Relaxed surfaces of Ti4SiN2 (Cmcm)

Miller indices refer to the conventional cell with roughly a = 3.2 Å, b = 10.2 Å, c = 10.7 Å. A slab's termination, or an adsorbate's site, needn't be the most stable one. Unless it was free, the lattice is the bulk crystal's, which may come from another functional.

A (130) slab with CO added as an adsorbate (CN16OSi8Ti32), relaxed in r2SCAN with the first 28 atoms held:
58
Lattice="6.9276 0 0 0 10.5967 0 0 0 23.1043" pbc="T T F"
Si 6.574 7.948 5.894
Ti 2.088 7.948 6.366
Ti 4.555 6.443 6.504
Ti 4.555 9.452 6.504
N 2.521 5.972 6.662
N 2.521 9.923 6.662
N 5.256 0.665 6.998
N 5.256 4.633 6.998
Ti 0.402 5.391 6.999
Ti 0.402 10.504 6.999
Si 1.242 2.649 7.228
Ti 3.265 1.106 7.366
Ti 5.688 2.649 7.367
Ti 3.265 4.192 7.366
Ti 0.005 7.948 8.501
Si 4.452 7.948 8.463
Ti 2.436 6.44 8.748
Ti 2.436 9.455 8.748
N 0.394 5.949 8.965
N 0.394 9.946 8.965
Ti 5.244 5.313 9.18
Ti 5.244 10.582 9.18
N 3.168 0.666 9.365
N 3.168 4.632 9.365
Ti 1.145 1.163 9.617
Ti 1.145 4.136 9.617
Ti 3.602 2.649 9.722
Si 6.057 2.649 9.815
Si 2.331 7.949 10.783
Ti 4.791 7.947 10.875
Ti 0.31 6.458 10.978
Ti 0.306 9.438 10.978
N 5.213 5.953 11.233
N 5.21 9.943 11.237
Ti 3.128 0.001 11.417
Ti 3.134 5.296 11.416
N 1.056 0.66 11.64
N 1.056 4.637 11.643
Ti 5.93 1.155 11.867
Ti 5.936 4.145 11.862
Ti 1.441 2.649 12.081
Si 3.91 2.66 12.186
Ti 5.092 6.406 13.214
Ti 2.654 7.945 13.229
Ti 5.089 9.491 13.221
Si 0.179 7.94 13.359
Ti 1.06 0.131 13.607
Ti 1.054 5.171 13.611
N 3.098 5.976 13.595
N 3.105 9.908 13.592
N 5.881 0.638 13.888
N 5.868 4.636 13.884
Ti 3.837 1.143 14.216
Ti 3.842 4.211 14.234
Ti 6.188 2.629 14.323
Si 1.708 2.603 14.634
C 4.188 2.529 15.554
O 4.393 3.599 16.174

A (130) slab with CO added as an adsorbate (CN16OSi8Ti32), relaxed in r2SCAN with the first 28 atoms held:
58
Lattice="6.9276 0 0 0 10.5967 0 0 0 23.1043" pbc="T T F"
Si 6.574 7.948 5.894
Ti 2.088 7.948 6.366
Ti 4.555 6.443 6.504
Ti 4.555 9.452 6.504
N 2.521 5.972 6.662
N 2.521 9.923 6.662
N 5.256 0.665 6.998
N 5.256 4.633 6.998
Ti 0.402 5.391 6.999
Ti 0.402 10.504 6.999
Si 1.242 2.649 7.228
Ti 3.265 1.106 7.366
Ti 5.688 2.649 7.367
Ti 3.265 4.192 7.366
Ti 0.005 7.948 8.501
Si 4.452 7.948 8.463
Ti 2.436 6.44 8.748
Ti 2.436 9.455 8.748
N 0.394 5.949 8.965
N 0.394 9.946 8.965
Ti 5.244 5.313 9.18
Ti 5.244 10.582 9.18
N 3.168 0.666 9.365
N 3.168 4.632 9.365
Ti 1.145 1.163 9.617
Ti 1.145 4.136 9.617
Ti 3.602 2.649 9.722
Si 6.057 2.649 9.815
Si 2.334 7.949 10.794
Ti 4.789 7.949 10.876
Ti 0.31 6.466 10.98
Ti 0.309 9.43 10.981
N 5.217 5.958 11.238
N 5.216 9.942 11.237
Ti 3.136 0.01 11.428
Ti 3.141 5.281 11.429
N 1.062 0.653 11.636
N 1.061 4.645 11.636
Ti 5.949 1.155 11.864
Ti 5.944 4.145 11.861
Ti 1.444 2.649 12.083
Si 3.909 2.653 12.158
Ti 5.106 6.406 13.228
Ti 5.107 9.492 13.226
Ti 2.677 7.95 13.251
Si 0.2 7.952 13.358
Ti 1.047 0.086 13.581
Ti 1.054 5.212 13.579
N 3.119 5.966 13.614
N 3.114 9.93 13.612
N 5.906 0.628 13.896
N 5.902 4.678 13.884
Ti 3.861 1.154 14.159
Ti 3.851 4.136 14.156
Ti 6.266 2.656 14.311
Si 1.725 2.692 14.695
O 4.627 2.692 15.489
C 3.279 2.564 15.627
